Relaxed structures from a DFT study of interstitial H in amorphous In-Ga-Zn oxide (In:Ga:Zn = 1:1:4)

They can include metastable forms and reference structures, such as a clean host or a free molecule. Learned potentials proposed many of the starting structures, and made any amorphous part.

A periodic cell (Ga12HIn12O84Zn48, charge +1), relaxed in r2SCAN:
157
Lattice="12.4251 0 0 0 12.4251 0 0 0 12.4251" pbc="T T T"
Zn 3.838 4.278 0.013
Zn 5.666 1.585 0.321
Zn 5.949 9.245 0.361
O 3.975 0.581 0.451
Zn 10.671 3.327 0.503
O 9.856 10.147 0.464
O 2.282 10.775 0.591
Ga 10.619 8.506 0.736
O 5.481 3.541 0.797
Zn 7.399 4.104 0.756
O 1.712 3.555 0.873
O 11.151 5.178 0.938
Ga 1.17 12.302 0.873
In 0.864 5.558 0.997
O 3.011 5.877 1.007
O 4.313 8.409 1.072
O 12.409 8.527 1.101
O 11.753 12.117 1.137
Zn 7.607 7.084 1.415
O 8.996 0.274 1.466
O 9.555 7.329 1.646
O 7.216 9.17 1.776
Zn 8.54 10.611 1.76
Zn 3.337 9.864 2.094
O 10.724 2.515 2.195
Ga 10.639 0.707 2.252
O 1.551 0.828 2.35
O 6.084 1.238 2.298
Zn 4.257 0.524 2.434
Ga 1.973 2.616 2.388
In 4.075 6.834 2.526
O 7.994 4.47 2.571
Zn 10.674 6.019 2.645
Zn 5.505 3.124 2.775
O 6.194 6.721 2.821
O 0.334 6.377 2.92
Zn 7.648 0.493 3.048
O 3.675 2.375 3.053
O 2.629 8.423 3.195
In 0.498 8.545 3.201
Zn 9.24 3.289 3.308
O 3.769 11.32 3.363
Zn 6.579 8.559 3.498
O 0.635 10.619 3.527
O 8.565 11.245 3.546
O 1.23 3.5 3.818
Zn 1.858 11.997 3.915
O 11.032 0.516 4.047
Zn 7.132 5.384 4.044
O 10.956 8.928 3.953
Zn 1.418 5.413 4.283
O 9.747 6.18 4.309
O 8.089 1.861 4.353
O 3.321 6.052 4.351
O 5.748 3.976 4.506
Zn 12.164 2.69 4.633
In 11.278 10.933 4.612
O 5.21 8.875 4.84
Zn 3.091 2.486 4.914
O 10.42 3.38 4.863
Ga 9.753 7.911 4.906
O 8.007 8.633 4.919
Zn 4.827 10.798 4.941
Ga 8.085 10.533 5.144
Zn 9.718 1.465 5.249
In 3.214 8.118 5.224
O 2.032 0.848 5.329
Zn 6.539 2.332 5.455
O 6.551 11.51 5.513
Zn 10.75 5.151 5.605
O 1.293 8.628 5.826
O 4.762 1.663 5.931
O 0.244 5.781 5.904
In 4.661 5.136 5.95
O 6.859 5.947 6.007
O 9.665 10.681 6.086
O 2.919 3.911 6.237
O 12.385 11.56 6.376
Zn 3.621 0.23 6.476
O 3.399 10.752 6.531
O 0.125 2.882 6.654
O 4.326 7.13 6.661
Zn 12.384 7.595 6.716
O 10.409 7.835 6.662
In 6.378 7.898 6.659
Zn 1.415 10.329 6.748
O 10.265 1.2 7.021
In 0.8 0.984 7.119
O 7.361 2.94 7.163
In 1.294 4.617 7.332
Zn 7.898 4.841 7.256
O 9.825 4.955 7.331
Zn 6.675 11.425 7.407
Zn 10.726 11.813 7.421
Zn 4.088 2.627 7.534
O 7.289 9.54 7.528
Zn 10.898 3.257 7.732
Zn 9.246 9.173 7.654
O 2.698 1.257 8.026
Zn 8.608 1.718 7.952
O 4.794 4.41 8.074
O 7.926 0.036 8.626
Zn 3.966 7.144 8.555
Zn 3.439 10.787 8.618
O 12.178 4.62 8.732
O 2.399 5.946 8.7
In 10.429 6.456 8.676
O 1.299 10.513 8.736
Zn 6.277 3.325 8.846
O 5.922 7.431 8.827
O 12.211 7.689 8.772
O 10.345 10.495 8.812
O 5.382 11.278 8.816
O 12.385 0.564 9.042
O 8.868 7.744 9.053
O 5.193 1.832 9.188
O 9.802 2.585 9.254
O 3.784 8.966 9.29
Zn 12.054 9.561 9.298
O 7.47 4.717 9.4
Zn 3.587 4.671 9.644
In 5.989 9.442 9.72
Ga 9.041 11.5 9.725
Zn 6.2 0.304 9.846
Zn 3.421 1.47 9.905
Zn 1.224 6.964 9.936
Zn 11.156 1.544 10.143
H 3.133 8.843 10.055
Ga 1.057 11.897 10.08
O 2.986 11.968 10.251
Zn 8.884 3.832 10.396
O 7.989 10.238 10.443
Ga 11.963 4.6 10.546
O 10.247 5.294 10.485
In 6.529 6.226 10.504
Ga 8.675 8.547 10.703
O 3.02 3.19 10.796
O 9.983 0.091 11.01
O 4.518 5.788 11.053
O 2.175 8.213 11.091
O 12.342 10.578 11.085
O 0.781 5.662 11.332
O 6.9 8.151 11.324
O 11.875 2.943 11.352
O 10.216 7.911 11.447
O 6.863 0.865 11.491
O 5.127 10.399 11.537
O 1.039 0.644 11.636
Zn 1.383 2.549 11.67
Ga 3.744 11.492 11.898
Zn 3.534 7.244 12.032
Ga 10.96 11.356 12.098
Zn 8.563 1.142 12.221
O 8.835 3.088 12.202
Zn 9.737 6.078 12.221
Zn 1.112 9.326 12.183
O 7.74 5.825 12.296

A periodic cell (Ga12HIn12O84Zn48, charge +1), relaxed in HSE06:
157
Lattice="12.4251 0 0 0 12.4251 0 0 0 12.4251" pbc="T T T"
Zn 5.666 1.569 0.356
Zn 5.913 9.212 0.407
O 3.958 0.595 0.477
Zn 10.673 3.304 0.505
O 9.845 10.15 0.474
O 2.264 10.785 0.608
Ga 10.598 8.507 0.698
O 5.502 3.537 0.797
Zn 7.422 4.102 0.76
O 1.647 3.527 0.901
O 11.169 5.152 0.905
Ga 1.15 12.31 0.889
In 0.877 5.515 0.975
O 3.031 5.838 0.999
O 4.271 8.397 1.086
O 12.385 8.552 1.061
O 11.736 12.126 1.119
Zn 7.612 7.058 1.395
O 8.948 0.22 1.508
O 9.579 7.294 1.598
O 7.24 9.076 1.724
Zn 8.522 10.577 1.786
Zn 3.313 9.87 2.126
Ga 10.594 0.673 2.243
O 10.681 2.474 2.189
O 6.067 1.249 2.327
O 1.526 0.825 2.37
Ga 1.956 2.605 2.405
Zn 4.25 0.53 2.455
In 4.07 6.821 2.517
O 8 4.463 2.58
Zn 10.712 6.012 2.604
Zn 5.488 3.121 2.78
O 6.167 6.706 2.805
O 0.376 6.376 2.864
Zn 7.579 0.44 3.139
O 3.656 2.379 3.058
In 0.507 8.538 3.117
O 2.62 8.403 3.2
Zn 9.225 3.254 3.322
O 3.769 11.325 3.382
Zn 6.608 8.551 3.476
O 0.689 10.585 3.549
O 8.215 11.1 3.561
O 1.266 3.535 3.83
O 11.005 8.899 3.913
Zn 1.867 12.014 3.935
O 10.91 0.368 4.008
Zn 7.097 5.381 4.024
Zn 1.444 5.455 4.271
O 9.816 6.166 4.272
O 8.095 1.851 4.373
O 3.345 6.072 4.352
O 5.732 3.982 4.515
In 11.341 10.872 4.618
Zn 12.225 2.844 4.739
O 8.042 8.543 4.841
O 5.223 8.895 4.824
Zn 3.094 2.516 4.926
O 10.44 3.364 4.876
Ga 9.783 7.895 4.854
Zn 4.859 10.822 4.957
Zn 9.759 1.427 5.219
In 3.247 8.123 5.212
O 2.013 0.881 5.346
Ga 8.007 10.447 5.264
Zn 6.543 2.336 5.469
Zn 10.738 5.165 5.611
O 6.516 11.595 5.577
O 4.747 1.71 5.941
O 0.264 5.772 5.893
O 1.382 8.621 5.922
In 4.672 5.145 5.958
O 6.859 5.94 6.016
O 9.711 10.671 5.997
O 2.92 3.953 6.253
O 12.417 11.565 6.381
Zn 3.61 0.277 6.485
O 4.366 7.14 6.647
O 10.453 7.822 6.61
In 6.412 7.896 6.637
O 3.423 10.806 6.572
O 0.151 2.898 6.72
Zn 12.415 7.593 6.703
Zn 1.455 10.344 6.773
O 10.276 1.199 7.013
In 0.8 0.986 7.146
O 7.372 2.945 7.174
O 7.446 9.606 7.165
In 1.304 4.654 7.345
Zn 7.91 4.842 7.259
O 9.835 4.974 7.337
Zn 10.707 11.798 7.351
Zn 4.073 2.654 7.541
Zn 6.664 11.427 7.453
Zn 9.324 9.156 7.605
Zn 10.907 3.283 7.753
Zn 8.63 1.716 7.938
O 2.69 1.291 8.044
O 4.792 4.427 8.082
Zn 3.978 7.195 8.526
O 7.93 0.052 8.64
Zn 3.445 10.795 8.64
O 12.189 4.673 8.738
O 2.414 5.975 8.693
In 10.446 6.463 8.678
Zn 6.274 3.334 8.823
O 5.959 7.55 8.804
O 12.199 7.707 8.773
O 1.306 10.538 8.761
O 10.344 10.512 8.783
O 5.41 11.23 8.871
O 8.874 7.746 8.995
O 12.411 0.596 9.066
O 5.2 1.835 9.199
O 9.806 2.598 9.249
O 3.755 8.969 9.342
Zn 12.058 9.588 9.289
O 7.46 4.729 9.405
Zn 3.58 4.698 9.646
Ga 9.038 11.489 9.712
Zn 6.221 0.325 9.852
Zn 3.43 1.491 9.911
Zn 1.207 6.959 9.928
In 5.895 9.454 9.861
Zn 11.136 1.534 10.146
H 3.082 8.824 10.083
Ga 1.064 11.918 10.095
O 2.998 11.984 10.268
Zn 8.883 3.838 10.4
O 7.962 10.208 10.355
Ga 11.954 4.6 10.549
O 10.247 5.302 10.473
In 6.53 6.241 10.474
Ga 8.647 8.533 10.647
O 3.029 3.216 10.811
O 9.965 0.069 11.008
O 4.535 5.826 11.023
O 2.155 8.202 11.095
O 12.334 10.596 11.081
O 11.876 2.94 11.335
O 0.783 5.65 11.325
O 6.887 8.141 11.32
O 10.181 7.927 11.412
O 6.846 0.819 11.532
O 5.09 10.405 11.622
O 1.066 0.647 11.655
Zn 1.384 2.556 11.677
Ga 3.713 11.519 11.929
Zn 3.509 7.234 12.04
Ga 10.947 11.346 12.097
O 8.835 3.059 12.194
Zn 9.737 6.079 12.212
Zn 1.107 9.349 12.164
Zn 8.54 1.112 12.265
O 7.735 5.813 12.266
Zn 3.9 4.288 12.409

A periodic cell (Ga12In12O84Zn48), relaxed in r2SCAN:
156
Lattice="12.4251 0 0 0 12.4251 0 0 0 12.4251" pbc="T T T"
Zn 3.98 4.424 0.279
Zn 5.931 9.38 0.298
O 4.087 0.571 0.42
Zn 5.777 1.581 0.352
Zn 10.712 3.335 0.545
O 9.725 10.182 0.483
O 2.221 3.489 0.563
O 2.275 10.814 0.57
Ga 1.14 12.328 0.834
O 5.593 3.518 0.866
Zn 7.532 3.988 0.886
Ga 10.568 8.583 0.858
O 4.295 8.485 1.027
O 11.199 5.173 1.064
O 3.031 5.983 1.169
Zn 7.591 6.992 1.247
O 11.741 12.075 1.157
In 0.944 5.368 1.272
O 12.335 8.7 1.273
O 8.999 0.384 1.49
O 9.504 7.348 1.702
Zn 8.43 10.864 1.731
O 6.796 9.958 1.899
Zn 3.342 9.976 2.099
O 1.544 0.931 2.239
O 10.872 2.486 2.215
Ga 2.183 2.652 2.199
Ga 10.657 0.683 2.275
Zn 4.386 0.559 2.422
O 6.204 1.27 2.352
O 8.139 4.492 2.644
In 4.119 7.051 2.616
Zn 10.764 6.117 2.742
O 6.315 6.864 2.742
Zn 5.575 3.135 2.851
O 3.747 2.386 3.08
O 1.096 3.847 3.088
O 0.365 6.481 3.059
Zn 7.777 0.595 3.186
O 2.688 8.597 3.269
Zn 6.642 8.739 3.328
O 3.72 11.467 3.326
Zn 9.459 3.387 3.381
In 0.555 8.595 3.388
O 0.629 10.698 3.615
O 8.909 11.343 3.578
Zn 1.842 12.124 3.919
O 11.135 0.566 4.047
Zn 7.245 5.492 4.046
Zn 12.413 2.453 4.1
O 10.964 8.938 4.066
O 8.259 1.985 4.438
Zn 1.537 5.36 4.425
O 9.82 6.148 4.415
O 3.387 6.26 4.387
O 5.823 4.115 4.488
O 5.284 8.974 4.731
In 11.242 10.975 4.651
O 10.821 3.35 4.797
O 8.059 8.682 4.843
Zn 4.833 10.981 4.876
O 1.5 1.332 4.966
Zn 3.202 2.343 5.001
Ga 9.792 7.882 5
Ga 8.213 10.572 5.06
Zn 9.947 1.591 5.304
Zn 6.622 2.456 5.431
In 3.269 8.38 5.357
O 6.659 11.513 5.404
O 4.884 1.628 5.709
Zn 10.91 5.069 5.662
O 2.657 4.098 5.81
O 1.205 8.575 5.816
In 4.547 5.135 5.885
O 0.297 5.767 6.037
O 7.015 6.031 5.994
O 3.226 10.554 6.033
O 9.654 10.691 6.201
In 6.421 8.007 6.334
O 12.394 11.581 6.417
O 4.483 7.156 6.657
Zn 12.378 7.548 6.817
O 10.362 7.828 6.781
Zn 1.352 10.279 6.765
In 0.885 0.991 7.023
O 10.289 1.226 7.093
O 0.252 2.908 7.142
O 7.35 2.979 7.217
Zn 7.942 4.886 7.261
Zn 6.879 11.522 7.293
Zn 4.353 2.088 7.441
O 9.868 4.911 7.368
In 1.397 4.606 7.472
Zn 10.783 11.847 7.543
O 7.191 9.501 7.562
Zn 9.177 9.149 7.742
O 2.846 0.719 7.779
O 4.553 4.164 7.847
Zn 3.748 11.329 7.751
Zn 10.992 3.316 7.928
Zn 8.663 1.803 7.982
Zn 3.985 7.317 8.522
O 3.937 9.329 8.488
O 7.984 0.084 8.646
O 5.47 11.562 8.611
O 2.493 6.059 8.747
In 10.425 6.433 8.744
Zn 6.146 3.467 8.777
O 1.104 10.359 8.795
O 12.216 4.911 8.877
O 12.19 7.688 8.868
O 10.253 10.486 8.887
O 12.327 0.503 9.003
O 8.841 7.724 9.19
O 5.107 1.915 9.296
O 9.8 2.634 9.359
O 7.382 4.759 9.441
O 5.713 7.536 9.388
Zn 11.842 9.475 9.447
In 5.888 9.624 9.457
Zn 3.586 4.604 9.612
Zn 3.229 1.326 9.657
Zn 6.251 0.455 9.803
Zn 2.637 9.618 9.779
Ga 8.951 11.464 9.802
O 2.464 3.06 9.947
Zn 1.182 6.861 9.995
Ga 0.94 11.857 10.078
Zn 11.189 1.557 10.164
O 2.87 11.812 10.235
O 7.843 10.164 10.427
Zn 8.832 3.913 10.465
O 10.252 5.306 10.59
Ga 12.002 4.665 10.676
In 6.513 6.22 10.731
Ga 8.646 8.53 10.851
O 9.968 0.059 11.026
O 2.153 8.289 11.087
O 4.454 5.61 11.163
O 12.295 10.538 11.152
O 4.962 10.283 11.329
O 11.905 2.967 11.397
O 6.902 0.751 11.517
Zn 1.442 2.548 11.482
O 0.8 5.709 11.547
O 10.278 7.981 11.534
O 0.976 0.646 11.592
O 7.166 8.028 11.927
Ga 3.741 11.519 11.866
Zn 3.494 7.237 12.072
Ga 10.916 11.325 12.138
Zn 8.615 1.141 12.179
O 8.906 3.038 12.236
O 7.854 5.593 12.265
Zn 9.848 6.118 12.315
Zn 1.055 9.302 12.329

A periodic cell (Ga12In12O84Zn48), relaxed in HSE06:
156
Lattice="12.4251 0 0 0 12.4251 0 0 0 12.4251" pbc="T T T"
Zn 3.98 4.425 0.281
Zn 5.92 9.358 0.294
O 4.087 0.555 0.419
Zn 5.768 1.576 0.358
O 9.741 10.192 0.487
Zn 10.717 3.334 0.56
O 2.21 3.501 0.578
O 2.268 10.817 0.576
Ga 10.564 8.591 0.847
Ga 1.139 12.333 0.828
O 5.593 3.52 0.87
Zn 7.535 3.994 0.889
O 4.279 8.484 1.037
O 11.213 5.171 1.059
O 11.741 12.093 1.147
O 3.032 5.984 1.179
Zn 7.594 6.998 1.24
In 0.951 5.371 1.262
O 12.327 8.712 1.267
O 8.995 0.388 1.48
O 9.51 7.354 1.69
Zn 8.425 10.863 1.718
O 6.805 9.932 1.878
Zn 3.331 9.981 2.115
O 1.544 0.938 2.23
O 10.864 2.475 2.23
Ga 2.17 2.66 2.203
Ga 10.644 0.674 2.274
Zn 4.373 0.565 2.42
O 6.189 1.276 2.356
In 4.107 7.058 2.616
O 8.121 4.479 2.66
Zn 10.788 6.144 2.727
O 6.298 6.871 2.726
Zn 5.559 3.136 2.853
O 0.386 6.499 3.031
O 3.73 2.392 3.076
O 1.09 3.855 3.089
Zn 7.764 0.606 3.181
O 2.682 8.596 3.28
Zn 6.64 8.74 3.323
O 3.72 11.474 3.335
Zn 9.44 3.372 3.396
In 0.556 8.607 3.367
O 0.641 10.695 3.628
O 8.858 11.36 3.558
Zn 1.836 12.142 3.911
O 11.113 0.535 4.041
Zn 7.206 5.499 4.032
Zn 12.397 2.466 4.087
O 10.984 8.951 4.07
O 8.249 1.98 4.447
Zn 1.538 5.376 4.416
O 9.859 6.172 4.401
O 3.389 6.269 4.384
O 5.796 4.129 4.497
O 5.281 8.961 4.724
In 11.271 10.97 4.667
O 10.813 3.344 4.811
O 8.07 8.694 4.831
Zn 4.833 10.969 4.881
O 1.483 1.343 4.971
Zn 3.188 2.359 4.994
Ga 9.8 7.897 4.991
Ga 8.219 10.581 5.049
Zn 9.945 1.575 5.297
Zn 6.616 2.478 5.444
In 3.272 8.377 5.357
O 6.657 11.485 5.432
O 4.872 1.657 5.706
Zn 10.899 5.079 5.655
O 2.65 4.113 5.82
O 1.224 8.571 5.832
In 4.525 5.135 5.886
O 0.294 5.768 6.03
O 7.047 6.05 5.984
O 3.247 10.534 6.056
O 9.67 10.707 6.17
In 6.428 8.005 6.304
O 12.414 11.591 6.422
O 4.497 7.152 6.642
Zn 12.372 7.551 6.807
O 10.364 7.838 6.768
Zn 1.366 10.277 6.765
In 0.894 0.996 7.031
O 10.287 1.232 7.091
O 0.277 2.905 7.195
O 7.37 2.992 7.219
Zn 7.956 4.899 7.257
Zn 6.891 11.477 7.316
Zn 4.345 2.088 7.441
O 9.883 4.927 7.376
In 1.381 4.625 7.461
Zn 10.785 11.851 7.528
O 7.191 9.46 7.562
Zn 9.174 9.126 7.746
O 2.844 0.713 7.784
O 4.557 4.172 7.842
Zn 3.758 11.32 7.771
Zn 10.992 3.317 7.922
Zn 8.667 1.796 7.994
Zn 4.002 7.307 8.507
O 3.936 9.311 8.509
O 7.991 0.073 8.649
O 5.481 11.531 8.629
O 2.495 6.049 8.734
Zn 6.15 3.47 8.755
In 10.443 6.429 8.755
O 1.109 10.363 8.799
O 12.229 4.93 8.89
O 12.184 7.692 8.864
O 10.248 10.486 8.87
O 12.335 0.504 9.007
O 8.86 7.704 9.188
O 5.123 1.904 9.272
O 9.809 2.637 9.359
O 5.71 7.527 9.418
Zn 11.845 9.487 9.433
O 7.371 4.752 9.465
In 5.878 9.602 9.468
Zn 3.577 4.599 9.608
Zn 3.248 1.318 9.659
Zn 6.261 0.451 9.797
Zn 2.631 9.612 9.786
Ga 8.954 11.448 9.8
O 2.5 3.043 9.987
Zn 1.178 6.848 9.983
Ga 0.943 11.86 10.078
Zn 11.191 1.554 10.165
O 2.867 11.805 10.244
O 7.847 10.145 10.41
Zn 8.842 3.917 10.47
O 10.261 5.309 10.592
Ga 12.001 4.662 10.683
In 6.503 6.202 10.741
Ga 8.634 8.51 10.837
O 9.965 0.048 11.019
O 2.142 8.279 11.088
O 12.293 10.547 11.149
O 4.454 5.606 11.166
O 4.954 10.275 11.332
O 11.907 2.968 11.399
O 6.898 0.771 11.513
Zn 1.442 2.553 11.493
O 0.799 5.704 11.549
O 10.261 7.984 11.536
O 0.987 0.645 11.591
O 7.159 8.013 11.911
Ga 3.735 11.508 11.87
Zn 3.484 7.234 12.078
Ga 10.92 11.333 12.138
Zn 8.613 1.144 12.171
O 8.914 3.04 12.242
O 7.851 5.596 12.267
Zn 9.85 6.119 12.316
Zn 1.05 9.309 12.322

A periodic cell (Ga12HIn12O84Zn48, charge +1), relaxed in r2SCAN:
157
Lattice="12.4251 0 0 0 12.4251 0 0 0 12.4251" pbc="T T T"
O 7.783 5.89 0.016
Zn 5.673 1.74 0.236
Zn 5.91 9.14 0.18
O 3.963 0.716 0.317
Zn 3.895 4.545 0.336
O 9.903 10.184 0.541
Zn 10.737 3.279 0.63
O 2.289 10.852 0.614
O 2.043 3.626 0.759
Zn 7.45 4.097 0.775
Ga 10.612 8.531 0.844
Ga 1.181 12.396 0.834
O 5.487 3.646 0.872
O 11.208 5.141 1.031
In 0.899 5.555 1.09
O 2.967 6.113 1.135
O 4.282 8.53 1.066
O 11.783 12.151 1.145
O 12.413 8.608 1.163
O 8.905 0.223 1.499
Zn 7.68 7.074 1.539
O 7.275 9.054 1.484
Zn 8.399 10.669 1.578
O 9.633 7.319 1.79
Zn 3.345 9.99 2.129
O 6.071 1.331 2.203
Zn 4.237 0.65 2.304
Ga 10.574 0.607 2.26
O 1.614 0.96 2.258
O 10.733 2.397 2.285
Ga 2.047 2.749 2.398
O 7.952 4.34 2.654
Zn 10.8 6.036 2.738
In 4.098 7.03 2.654
Zn 5.564 3.149 2.837
O 6.201 6.809 2.862
O 0.369 6.506 2.963
Zn 7.565 0.553 3.07
O 3.691 2.428 3.151
In 0.571 8.616 3.257
O 2.705 8.577 3.3
Zn 6.663 8.817 3.308
O 7.706 11.021 3.315
O 3.766 11.505 3.316
Zn 9.309 3.269 3.387
O 1.078 3.815 3.506
O 0.698 10.694 3.579
Zn 1.865 12.153 3.888
O 10.562 0.13 4.008
Zn 7.074 5.36 3.999
O 10.987 8.931 3.983
Zn 1.454 5.553 4.339
O 9.829 6.126 4.377
O 8.06 1.82 4.454
O 3.329 6.164 4.452
O 5.71 3.891 4.618
Zn 0.066 2.729 4.744
O 5.299 9.019 4.672
In 11.397 10.842 4.751
Zn 4.905 11.007 4.835
O 10.627 3.274 4.865
Ga 9.796 7.872 4.915
O 8.07 8.675 4.889
Zn 3.27 2.184 5.034
Ga 8.117 10.619 5.024
O 1.507 1.245 5.059
Zn 9.789 1.448 5.243
In 3.288 8.449 5.37
Zn 6.498 2.273 5.575
O 6.612 11.498 5.643
Zn 10.8 5.054 5.655
O 6.829 6.014 5.811
O 1.248 8.657 5.84
In 4.624 5.186 5.929
O 4.781 1.346 6.044
O 0.284 5.742 5.985
O 9.602 10.723 6.096
O 3.38 10.594 6.198
O 3.011 3.757 6.348
In 6.44 8.017 6.313
O 12.402 11.537 6.479
O 4.47 7.264 6.648
O 10.425 7.854 6.673
O 0.172 2.925 6.846
Zn 12.41 7.577 6.754
Zn 1.509 10.355 6.827
In 0.831 0.977 7.096
O 10.229 1.266 7.058
Zn 7.791 5.025 7.206
O 7.282 3.076 7.286
O 9.746 4.932 7.34
Zn 4.12 12.108 7.253
Zn 4.004 2.478 7.523
In 1.333 4.599 7.454
Zn 6.935 11.402 7.471
Zn 10.731 11.909 7.5
Zn 9.266 9.215 7.618
O 7.194 9.396 7.708
Zn 10.893 3.277 7.802
O 2.719 0.891 7.904
Zn 8.591 1.846 7.993
O 4.765 4.782 8.195
Zn 4.148 6.795 8.493
O 7.015 6.37 8.581
O 7.984 0.109 8.694
O 2.352 5.956 8.739
In 10.475 6.387 8.685
H 7.757 7.023 8.72
O 5.385 11.501 8.662
O 12.099 4.743 8.804
O 12.194 7.678 8.81
O 1.232 10.311 8.794
O 10.298 10.552 8.825
Zn 6.121 3.489 8.857
O 12.342 0.495 9.017
O 4.987 1.929 9.147
O 9.062 7.855 9.078
O 9.832 2.592 9.333
O 4.35 8.522 9.262
Zn 11.896 9.501 9.35
Zn 2.864 9.617 9.589
In 6.017 9.674 9.644
Zn 6.178 0.519 9.761
Zn 3.239 1.268 9.799
Zn 3.465 4.598 9.779
Ga 9.046 11.544 9.819
Zn 1.211 6.968 9.97
O 2.496 3.021 10.14
Ga 1.006 11.838 10.065
Zn 11.222 1.556 10.202
O 2.904 11.719 10.262
O 7 4.047 10.418
Zn 8.864 3.733 10.53
O 7.996 10.262 10.532
Ga 11.918 4.637 10.63
O 10.157 5.277 10.554
In 6.481 6.009 10.704
Ga 8.636 8.528 10.74
O 6.796 8.078 11.027
O 2.135 8.371 11.032
O 9.999 0.124 11.079
O 12.304 10.567 11.088
O 4.383 5.778 11.157
O 11.883 2.974 11.431
O 0.73 5.733 11.413
O 6.839 0.876 11.461
O 5.132 10.461 11.481
O 1.018 0.664 11.571
Zn 1.414 2.587 11.645
O 10.141 7.918 11.571
Ga 3.756 11.543 11.908
Zn 3.483 7.386 12.025
Ga 10.98 11.367 12.131
Zn 8.516 1.147 12.263
Zn 9.778 6.069 12.322
Zn 1.085 9.389 12.257
O 8.914 3.038 12.38

A periodic cell (Ga12HIn12O84Zn48, charge +1), relaxed in HSE06:
157
Lattice="12.4251 0 0 0 12.4251 0 0 0 12.4251" pbc="T T T"
O 7.784 5.893 0.015
Zn 5.67 1.722 0.249
Zn 5.898 9.134 0.172
O 3.968 0.695 0.325
Zn 3.901 4.538 0.335
O 9.902 10.197 0.536
Zn 10.735 3.287 0.635
O 2.285 10.852 0.616
O 2.033 3.626 0.78
Zn 7.455 4.103 0.786
Ga 10.601 8.546 0.821
Ga 1.179 12.393 0.837
O 5.49 3.636 0.875
O 11.221 5.147 1.022
In 0.909 5.54 1.079
O 2.974 6.104 1.14
O 4.275 8.527 1.075
O 11.779 12.162 1.142
O 12.396 8.636 1.151
O 8.905 0.223 1.504
Zn 7.681 7.086 1.529
O 7.265 9.062 1.473
Zn 8.392 10.673 1.573
O 9.639 7.332 1.771
Zn 3.337 9.99 2.139
O 6.066 1.322 2.216
Zn 4.231 0.647 2.31
Ga 10.57 0.608 2.262
O 1.613 0.959 2.257
O 10.714 2.395 2.284
Ga 2.042 2.745 2.411
O 7.942 4.341 2.667
Zn 10.824 6.071 2.72
In 4.09 7.036 2.652
Zn 5.555 3.138 2.84
O 0.395 6.519 2.931
O 6.19 6.822 2.852
Zn 7.563 0.547 3.077
O 3.682 2.421 3.158
In 0.568 8.627 3.22
O 2.695 8.573 3.308
Zn 6.667 8.821 3.303
O 7.707 11.014 3.317
O 3.767 11.502 3.32
Zn 9.295 3.258 3.397
O 1.083 3.813 3.518
O 0.707 10.686 3.592
Zn 1.866 12.157 3.89
O 10.573 0.122 4.004
Zn 7.044 5.372 3.991
O 11.015 8.936 3.998
Zn 1.459 5.561 4.326
O 9.862 6.15 4.363
O 3.339 6.167 4.437
O 8.062 1.813 4.46
O 5.697 3.903 4.62
O 5.295 9.014 4.669
In 11.411 10.846 4.75
Zn 0.072 2.74 4.764
Zn 4.904 11.001 4.844
O 10.629 3.275 4.872
Ga 9.808 7.885 4.915
O 8.077 8.674 4.883
Zn 3.264 2.192 5.046
Ga 8.118 10.613 5.023
O 1.506 1.243 5.072
Zn 9.801 1.445 5.237
In 3.288 8.459 5.37
Zn 6.504 2.296 5.587
Zn 10.792 5.063 5.648
O 6.619 11.484 5.65
O 6.828 6.024 5.815
In 4.613 5.188 5.92
O 1.282 8.652 5.892
O 0.291 5.742 5.979
O 4.782 1.368 6.055
O 9.61 10.716 6.077
O 3.392 10.608 6.206
O 2.995 3.78 6.343
In 6.432 8.018 6.288
O 12.41 11.544 6.476
O 4.471 7.26 6.626
O 10.432 7.861 6.667
Zn 12.412 7.574 6.755
Zn 1.52 10.359 6.841
O 0.178 2.923 6.864
In 0.833 0.98 7.105
O 10.225 1.258 7.056
Zn 7.794 5.029 7.207
O 7.296 3.08 7.296
O 9.757 4.95 7.342
Zn 4.123 12.132 7.266
In 1.324 4.607 7.441
Zn 4.009 2.504 7.526
Zn 6.936 11.376 7.479
Zn 10.722 11.895 7.475
Zn 9.261 9.198 7.617
O 7.184 9.368 7.695
Zn 10.895 3.287 7.803
O 2.715 0.915 7.905
Zn 8.601 1.836 8.001
O 4.754 4.75 8.173
Zn 4.133 6.799 8.467
O 7.008 6.338 8.607
O 7.988 0.099 8.692
O 2.35 5.946 8.73
In 10.479 6.386 8.693
H 7.739 6.997 8.728
O 5.391 11.488 8.665
O 12.109 4.75 8.808
O 12.182 7.676 8.818
O 1.232 10.318 8.806
O 10.29 10.549 8.817
Zn 6.127 3.485 8.864
O 12.358 0.506 9.022
O 5 1.918 9.141
O 9.052 7.83 9.068
O 4.343 8.526 9.237
O 9.838 2.599 9.331
Zn 11.898 9.51 9.345
Zn 2.863 9.618 9.61
In 6.001 9.662 9.636
Zn 6.19 0.513 9.761
Zn 3.25 1.279 9.796
Zn 3.467 4.605 9.771
Ga 9.041 11.531 9.816
Zn 1.205 6.957 9.965
Ga 1.006 11.844 10.07
Zn 11.218 1.553 10.2
O 2.537 3.024 10.191
O 2.899 11.727 10.268
O 7.006 4.05 10.42
Zn 8.871 3.737 10.537
O 7.982 10.245 10.501
Ga 11.92 4.633 10.63
O 10.169 5.281 10.553
In 6.48 5.997 10.716
Ga 8.616 8.514 10.716
O 6.784 8.067 11.017
O 2.132 8.36 11.034
O 9.994 0.112 11.07
O 12.301 10.577 11.09
O 4.391 5.775 11.158
O 11.885 2.975 11.429
O 0.732 5.724 11.414
O 6.838 0.86 11.472
O 5.105 10.441 11.469
O 1.023 0.662 11.581
O 10.117 7.929 11.561
Zn 1.411 2.587 11.656
Ga 3.748 11.538 11.908
Zn 3.478 7.375 12.032
Ga 10.981 11.376 12.132
Zn 1.083 9.396 12.245
Zn 8.515 1.146 12.266
Zn 9.781 6.078 12.318
O 8.915 3.037 12.383
